Relaxed structures from a DFT study of a recoiling C atom in C (Fd-3m); bonded to 4 C, 184-atom cell at 0 K, 52° from pointing at a bonded neighbour, on a line that passes 0.2 Å from the C atom 3.5 Å ahead

They can include metastable forms, forms that only their symmetry keeps from distorting, and reference structures, such as a clean host or a free molecule. Many lattices were held, and may come from another functional. Learned potentials proposed many of the starting structures, and made any amorphous part.

A supercell (184 C atoms), relaxed in r2SCAN:
184
Lattice="8.894 -3.5576 -5.3364 1.7788 1.7788 10.6728 0 -10.6728 -3.5576" pbc="T T T"
C 8.005 -13.341 -8.005
C 8.894 -12.452 -7.115
C 8.005 -11.562 -6.226
C 8.005 -8.005 -6.226
C 7.115 -12.452 -5.336
C 5.336 -10.673 -5.336
C 8.894 -10.673 -5.336
C 7.115 -8.894 -5.336
C 8.894 -7.115 -5.336
C 2.668 -11.562 -4.447
C 6.226 -11.562 -4.447
C 4.447 -9.783 -4.447
C 8.005 -9.783 -4.447
C 6.226 -8.005 -4.447
C 8.005 -6.226 -4.447
C 8.894 -12.452 -3.558
C 3.558 -10.673 -3.558
C 7.115 -10.673 -3.558
C 1.779 -8.894 -3.558
C 5.336 -8.894 -3.558
C 8.894 -8.894 -3.558
C 3.558 -7.115 -3.558
C 7.115 -7.115 -3.558
C 5.336 -5.336 -3.558
C 8.894 -5.336 -3.558
C 7.115 -3.558 -3.558
C 4.447 -11.562 -2.668
C 8.005 -11.562 -2.668
C 2.668 -9.783 -2.668
C 6.226 -9.783 -2.668
C 0.889 -8.005 -2.668
C 4.447 -8.005 -2.668
C 8.005 -8.005 -2.668
C 2.668 -6.226 -2.668
C 6.226 -6.226 -2.668
C 4.447 -4.447 -2.668
C 8.005 -4.447 -2.668
C 6.226 -2.668 -2.668
C 1.779 -10.673 -1.779
C 5.336 -10.673 -1.779
C 8.894 -10.673 -1.779
C 3.558 -8.894 -1.779
C 7.115 -8.894 -1.779
C 1.779 -7.115 -1.779
C 5.336 -7.115 -1.779
C 8.894 -7.115 -1.779
C 0 -5.336 -1.779
C 3.558 -5.336 -1.779
C 7.115 -5.336 -1.779
C 1.779 -3.558 -1.779
C 5.336 -3.558 -1.779
C 8.894 -3.558 -1.779
C 3.558 -1.779 -1.779
C 6.226 -11.562 -0.889
C 9.783 -11.562 -0.889
C 0.889 -9.783 -0.889
C 4.447 -9.783 -0.889
C 8.005 -9.783 -0.889
C 2.668 -8.005 -0.889
C 6.226 -8.005 -0.889
C 9.783 -8.005 -0.889
C 0.889 -6.226 -0.889
C 4.447 -6.226 -0.889
C 8.005 -6.226 -0.889
C 2.668 -4.447 -0.889
C 6.226 -4.447 -0.889
C 0.889 -2.668 -0.889
C 4.447 -2.668 -0.889
C 8.005 -2.668 -0.889
C 3.558 -10.673 0
C 7.115 -10.673 0
C 1.779 -8.894 0
C 5.336 -8.894 0
C 8.894 -8.894 0
C 3.558 -7.115 0
C 7.115 -7.115 0
C 1.779 -5.336 0
C 5.336 -5.336 0
C 8.894 -5.336 0
C 3.558 -3.558 0
C 7.115 -3.558 0
C 1.779 -1.779 0
C 5.336 -1.779 0
C 0 0 0
C 8.005 -11.562 0.889
C 2.668 -9.783 0.889
C 6.226 -9.783 0.889
C 9.783 -9.783 0.889
C 0.889 -8.005 0.889
C 4.447 -8.005 0.889
C 8.005 -8.005 0.889
C 2.668 -6.226 0.889
C 6.226 -6.226 0.889
C 9.783 -6.226 0.889
C 0.889 -4.447 0.889
C 4.447 -4.447 0.889
C 8.005 -4.447 0.889
C 2.668 -2.668 0.889
C 6.226 -2.668 0.889
C 9.783 -2.668 0.889
C 0.889 -0.889 0.889
C 5.336 -10.673 1.779
C 8.894 -10.673 1.779
C 3.558 -8.894 1.779
C 7.115 -8.894 1.779
C 1.779 -7.115 1.779
C 5.336 -7.115 1.779
C 8.894 -7.115 1.779
C 3.558 -5.336 1.779
C 7.115 -5.336 1.779
C 1.779 -3.558 1.779
C 5.336 -3.558 1.779
C 8.894 -3.558 1.779
C 3.558 -1.779 1.779
C 7.115 -1.779 1.779
C 4.447 -9.783 2.668
C 8.005 -9.783 2.668
C 2.668 -8.005 2.668
C 6.226 -8.005 2.668
C 9.783 -8.005 2.668
C 0.889 -6.226 2.668
C 4.447 -6.226 2.668
C 8.005 -6.226 2.668
C 2.668 -4.447 2.668
C 6.226 -4.447 2.668
C 9.783 -4.447 2.668
C 0.889 -2.668 2.668
C 4.447 -2.668 2.668
C 8.005 -2.668 2.668
C 2.668 -0.889 2.668
C 7.115 -10.673 3.558
C 1.779 -8.894 3.558
C 5.336 -8.894 3.558
C 8.894 -8.894 3.558
C 3.558 -7.115 3.558
C 7.115 -7.115 3.558
C 1.779 -5.336 3.558
C 5.336 -5.336 3.558
C 8.894 -5.336 3.558
C 3.558 -3.558 3.558
C 7.115 -3.558 3.558
C 1.779 -1.779 3.558
C 5.336 -1.779 3.558
C 8.894 -1.779 3.558
C 6.226 -9.783 4.447
C 4.447 -8.005 4.447
C 8.005 -8.005 4.447
C 2.668 -6.226 4.447
C 6.226 -6.226 4.447
C 4.447 -4.447 4.447
C 8.005 -4.447 4.447
C 2.668 -2.668 4.447
C 6.226 -2.668 4.447
C 9.783 -2.668 4.447
C 0.889 -0.889 4.447
C 4.447 -0.889 4.447
C 3.558 -8.894 5.336
C 1.779 -7.115 5.336
C 5.336 -7.115 5.336
C 3.558 -5.336 5.336
C 7.115 -5.336 5.336
C 1.779 -3.558 5.336
C 5.336 -3.558 5.336
C 8.894 -3.558 5.336
C 3.558 -1.779 5.336
C 7.115 -1.779 5.336
C 1.779 0 5.336
C 2.668 -8.005 6.226
C 4.447 -6.226 6.226
C 2.668 -4.447 6.226
C 6.226 -4.447 6.226
C 4.447 -2.668 6.226
C 8.005 -2.668 6.226
C 2.668 -0.889 6.226
C 6.226 -0.889 6.226
C 1.779 -5.336 7.115
C 3.558 -3.558 7.115
C 1.779 -1.779 7.115
C 5.336 -1.779 7.115
C 3.558 0 7.115
C 2.668 -2.668 8.005
C 4.447 -0.889 8.005
C 2.668 0.889 8.005
C 1.779 0 8.894

A supercell after a recoil (184 C atoms), relaxed in r2SCAN:
184
Lattice="8.894 -3.5576 -5.3364 1.7788 1.7788 10.6728 0 -10.6728 -3.5576" pbc="T T T"
C 8.09 -13.333 -7.999
C 8.984 -12.449 -7.115
C 8.104 -11.561 -6.219
C 8.137 -8.008 -6.199
C 7.21 -12.453 -5.328
C 5.433 -10.673 -5.334
C 9.004 -10.664 -5.333
C 7.223 -8.894 -5.328
C 9.02 -7.128 -5.33
C 2.764 -11.563 -4.443
C 6.321 -11.565 -4.441
C 4.545 -9.786 -4.444
C 8.111 -9.787 -4.444
C 6.33 -8.004 -4.445
C 8.114 -6.229 -4.442
C 3.657 -10.678 -3.559
C 7.213 -10.672 -3.553
C 1.873 -8.899 -3.56
C 5.436 -8.893 -3.56
C 9.01 -8.906 -3.562
C 3.648 -7.113 -3.572
C 7.223 -7.115 -3.562
C 5.433 -5.329 -3.567
C 8.996 -5.333 -3.559
C 7.206 -3.551 -3.555
C 8.993 -12.444 -3.545
C 0.089 -10.667 -3.549
C 4.546 -11.562 -2.666
C 8.097 -11.562 -2.662
C 2.764 -9.788 -2.676
C 6.325 -9.775 -2.665
C 0.977 -8.011 -2.681
C 4.542 -8.003 -2.681
C 8.12 -8.001 -2.681
C 2.731 -6.222 -2.713
C 6.325 -6.22 -2.682
C 4.53 -4.442 -2.692
C 8.097 -4.441 -2.668
C 6.315 -2.666 -2.665
C 3.597 -5.329 -1.858
C 1.876 -10.668 -1.778
C 5.434 -10.663 -1.775
C 8.97 -10.675 -1.755
C 3.648 -8.897 -1.801
C 7.216 -8.877 -1.778
C 1.853 -7.122 -1.815
C 5.425 -7.094 -1.807
C 9.045 -7.108 -1.826
C 0.103 -5.336 -1.785
C 7.218 -5.345 -1.786
C 5.422 -3.565 -1.78
C 8.99 -3.555 -1.778
C 1.867 -3.539 -1.803
C 3.65 -1.775 -1.781
C 4.412 -6.226 -0.996
C 8.204 -6.217 -0.971
C 6.317 -11.556 -0.887
C 9.864 -11.563 -0.872
C 0.979 -9.776 -0.887
C 4.542 -9.758 -0.89
C 8.092 -9.774 -0.879
C 2.731 -8.004 -0.926
C 6.334 -7.951 -0.883
C 9.888 -8 -0.888
C 0.998 -6.229 -0.907
C 6.291 -4.484 -0.877
C 2.738 -4.447 -0.928
C 0.991 -2.665 -0.886
C 4.534 -2.674 -0.889
C 8.1 -2.673 -0.882
C 3.591 -7.125 -0.138
C 7.411 -7.1 -0.1
C 1.867 -5.323 -0.115
C 5.196 -5.35 -0.099
C 3.656 -10.656 -0.001
C 7.198 -10.656 0.005
C 1.867 -8.882 -0.003
C 9.013 -8.905 0.005
C 5.419 -8.84 0.013
C 9.041 -5.322 -0.02
C 3.607 -3.55 -0.008
C 7.201 -3.585 0.024
C 1.871 -1.772 0.004
C 5.43 -1.787 0.003
C 8.088 -11.552 0.895
C 2.748 -9.776 0.888
C 9.876 -9.791 0.899
C 6.305 -9.748 0.89
C 1.019 -7.963 0.897
C 4.41 -7.971 0.894
C 8.164 -8.017 0.883
C 5.66 -6.22 0.889
C 6.939 -6.221 0.89
C 9.905 -6.218 0.89
C 1.041 -4.492 0.889
C 4.416 -4.464 0.882
C 8.169 -4.424 0.903
C 2.754 -2.662 0.884
C 6.311 -2.689 0.892
C 9.892 -2.654 0.898
C 0.981 -0.882 0.891
C 8.975 -10.662 1.786
C 5.426 -10.65 1.776
C 3.6 -8.885 1.781
C 7.194 -8.85 1.764
C 9.04 -7.12 1.798
C 1.892 -3.562 1.771
C 5.421 -3.598 1.766
C 9.021 -3.538 1.789
C 3.659 -1.781 1.775
C 7.202 -1.787 1.785
C 1.844 -7.132 1.898
C 5.192 -7.087 1.879
C 3.601 -5.306 1.914
C 7.412 -5.344 1.88
C 1.014 -2.667 2.64
C 4.53 -9.761 2.664
C 8.087 -9.762 2.67
C 2.734 -7.991 2.704
C 6.286 -7.951 2.658
C 9.899 -8.011 2.673
C 0.988 -6.225 2.689
C 6.333 -4.491 2.662
C 2.74 -4.438 2.701
C 9.903 -4.438 2.684
C 4.544 -2.682 2.668
C 8.099 -2.669 2.672
C 2.774 -0.882 2.664
C 4.409 -6.211 2.771
C 8.207 -6.227 2.752
C 1.893 -1.771 3.547
C 7.204 -10.661 3.557
C 1.865 -8.896 3.585
C 5.42 -8.872 3.559
C 8.991 -8.888 3.563
C 3.596 -7.112 3.634
C 7.219 -7.097 3.569
C 1.86 -5.331 3.59
C 5.426 -5.347 3.586
C 9.048 -5.336 3.608
C 7.214 -3.569 3.56
C 3.654 -3.544 3.58
C 5.433 -1.778 3.555
C 8.978 -1.776 3.57
C 6.315 -9.773 4.445
C 6.322 -2.669 4.444
C 1.007 -0.878 4.439
C 4.543 -0.875 4.443
C 4.53 -7.998 4.469
C 8.102 -8.004 4.453
C 2.729 -6.227 4.489
C 6.325 -6.223 4.462
C 4.542 -4.441 4.459
C 8.114 -4.449 4.46
C 2.772 -2.654 4.451
C 9.876 -2.663 4.455
C 5.434 -7.116 5.345
C 3.646 -5.335 5.348
C 7.219 -5.334 5.344
C 1.883 -3.551 5.335
C 5.433 -3.551 5.338
C 8.997 -3.554 5.343
C 3.657 -1.761 5.336
C 7.207 -1.772 5.335
C 1.878 0.011 5.332
C 3.653 -8.895 5.351
C 1.858 -7.119 5.364
C 2.758 -8.008 6.235
C 4.541 -6.227 6.225
C 2.758 -4.442 6.22
C 6.323 -4.443 6.222
C 4.54 -2.656 6.217
C 8.101 -2.662 6.225
C 2.77 -0.873 6.225
C 6.316 -0.874 6.219
C 1.875 -5.342 7.114
C 3.639 -3.552 7.092
C 1.886 -1.766 7.114
C 5.429 -1.763 7.102
C 3.652 0.018 7.114
C 2.763 -2.66 7.994
C 4.541 -0.876 7.993
C 2.765 0.894 8.019
C 1.882 0.007 8.907

A supercell after a recoil (184 C atoms), relaxed in r2SCAN:
184
Lattice="8.894 -3.5576 -5.3364 1.7788 1.7788 10.6728 0 -10.6728 -3.5576" pbc="T T T"
C 8.091 -13.338 -7.996
C 8.984 -12.45 -7.112
C 8.104 -11.554 -6.221
C 8.118 -7.993 -6.207
C 7.209 -12.443 -5.333
C 5.43 -10.657 -5.347
C 9.003 -10.665 -5.324
C 7.211 -8.884 -5.337
C 8.979 -7.089 -5.323
C 2.759 -11.547 -4.453
C 6.321 -11.546 -4.451
C 4.541 -9.772 -4.453
C 8.106 -9.777 -4.448
C 6.317 -7.998 -4.446
C 8.085 -6.212 -4.435
C 8.982 -12.462 -3.557
C 0.086 -10.662 -3.552
C 3.653 -10.665 -3.566
C 7.215 -10.662 -3.558
C 1.877 -8.891 -3.558
C 5.432 -8.884 -3.553
C 9.001 -8.89 -3.566
C 3.651 -7.111 -3.553
C 7.202 -7.112 -3.545
C 5.423 -5.336 -3.544
C 8.972 -5.324 -3.546
C 7.198 -3.556 -3.543
C 8.105 -11.558 -2.675
C 4.543 -11.549 -2.674
C 2.762 -9.787 -2.676
C 6.325 -9.774 -2.663
C 0.987 -8.004 -2.662
C 4.538 -8.001 -2.65
C 8.107 -8.002 -2.665
C 2.744 -6.223 -2.671
C 4.528 -4.449 -2.654
C 6.312 -2.664 -2.658
C 6.305 -6.226 -2.641
C 8.078 -4.449 -2.646
C 1.865 -10.67 -1.782
C 5.434 -10.669 -1.781
C 9.003 -10.679 -1.792
C 3.647 -8.913 -1.788
C 7.218 -8.89 -1.766
C 1.871 -7.116 -1.769
C 9.019 -7.115 -1.794
C 0.12 -5.328 -1.755
C 3.597 -5.329 -1.78
C 5.418 -3.552 -1.762
C 8.977 -3.563 -1.775
C 1.863 -3.528 -1.785
C 3.648 -1.76 -1.788
C 5.417 -7.099 -1.733
C 7.19 -5.355 -1.739
C 6.326 -11.557 -0.891
C 9.883 -11.563 -0.89
C 0.968 -9.794 -0.892
C 4.542 -9.791 -0.892
C 8.118 -9.788 -0.892
C 2.731 -8.038 -0.895
C 9.899 -8.015 -0.896
C 4.408 -6.217 -0.865
C 8.164 -6.238 -0.903
C 2.732 -4.405 -0.881
C 8.091 -2.668 -0.889
C 0.976 -2.646 -0.884
C 4.528 -2.639 -0.89
C 6.333 -7.995 -0.84
C 1.029 -6.217 -0.84
C 6.283 -4.457 -0.842
C 3.649 -10.68 -0.001
C 7.22 -10.676 -0.004
C 1.848 -8.926 -0.007
C 5.425 -8.916 0.015
C 9.048 -8.94 0.003
C 3.591 -7.25 -0.022
C 7.411 -7.214 0.017
C 9.037 -5.323 -0.008
C 1.855 -5.212 -0.007
C 5.188 -5.233 0.018
C 7.211 -3.55 0.016
C 3.595 -3.473 -0.003
C 5.432 -1.76 -0.006
C 1.853 -1.746 0.002
C 8.1 -11.562 0.893
C 2.734 -9.818 0.888
C 6.325 -9.79 0.888
C 9.905 -9.807 0.894
C 4.408 -8.101 0.879
C 8.212 -8.084 0.899
C 0.989 -8.019 0.887
C 5.657 -6.22 0.884
C 6.937 -6.226 0.895
C 9.909 -6.226 0.891
C 0.989 -4.417 0.896
C 8.201 -4.368 0.887
C 4.406 -4.339 0.894
C 9.899 -2.652 0.892
C 2.73 -2.616 0.886
C 6.321 -2.65 0.886
C 0.966 -0.873 0.892
C 5.434 -10.678 1.781
C 8.989 -10.674 1.785
C 3.597 -8.96 1.777
C 7.221 -8.898 1.767
C 1.854 -7.224 1.794
C 5.192 -7.207 1.754
C 9.05 -7.131 1.795
C 3.591 -5.196 1.796
C 7.41 -5.238 1.773
C 1.857 -3.513 1.782
C 5.422 -3.527 1.762
C 9.038 -3.514 1.78
C 3.649 -1.758 1.773
C 7.214 -1.769 1.777
C 6.29 -7.984 2.619
C 1.024 -6.225 2.625
C 4.415 -6.222 2.642
C 6.332 -4.45 2.621
C 4.532 -9.795 2.663
C 8.099 -9.782 2.674
C 2.741 -8.026 2.661
C 9.914 -8.008 2.687
C 8.173 -6.209 2.69
C 2.735 -4.407 2.67
C 9.901 -4.432 2.675
C 4.542 -2.65 2.667
C 8.109 -2.655 2.664
C 0.985 -2.649 2.664
C 2.764 -0.883 2.664
C 5.423 -8.884 3.538
C 7.201 -7.088 3.522
C 1.879 -5.333 3.547
C 5.421 -5.345 3.511
C 7.213 -3.554 3.545
C 7.207 -10.669 3.561
C 1.875 -8.901 3.567
C 8.996 -8.887 3.56
C 3.606 -7.111 3.557
C 9.025 -5.326 3.579
C 3.653 -3.531 3.563
C 1.881 -1.769 3.554
C 5.434 -1.771 3.557
C 8.989 -1.772 3.562
C 6.315 -9.768 4.436
C 4.534 -7.992 4.432
C 8.096 -7.991 4.431
C 2.751 -6.226 4.448
C 6.312 -6.219 4.421
C 4.543 -4.445 4.426
C 8.101 -4.442 4.447
C 2.771 -2.657 4.449
C 6.322 -2.668 4.441
C 0.997 -0.889 4.442
C 4.545 -0.889 4.447
C 9.873 -2.659 4.452
C 3.655 -8.885 5.333
C 1.883 -7.123 5.342
C 5.431 -7.107 5.322
C 3.658 -5.337 5.328
C 7.206 -5.331 5.329
C 1.891 -3.559 5.332
C 5.434 -3.559 5.33
C 8.98 -3.547 5.344
C 3.657 -1.774 5.341
C 7.208 -1.779 5.339
C 1.87 -0.011 5.335
C 2.766 -8.004 6.226
C 4.545 -6.222 6.221
C 2.772 -4.447 6.221
C 6.318 -4.446 6.227
C 4.543 -2.669 6.225
C 8.091 -2.665 6.236
C 2.769 -0.889 6.229
C 6.319 -0.891 6.228
C 1.892 -5.344 7.12
C 3.65 -3.557 7.113
C 1.888 -1.775 7.121
C 5.43 -1.778 7.12
C 3.654 0.001 7.118
C 2.77 -2.661 8.011
C 4.539 -0.879 8.003
C 2.768 0.893 8.01
C 1.878 0.014 8.902
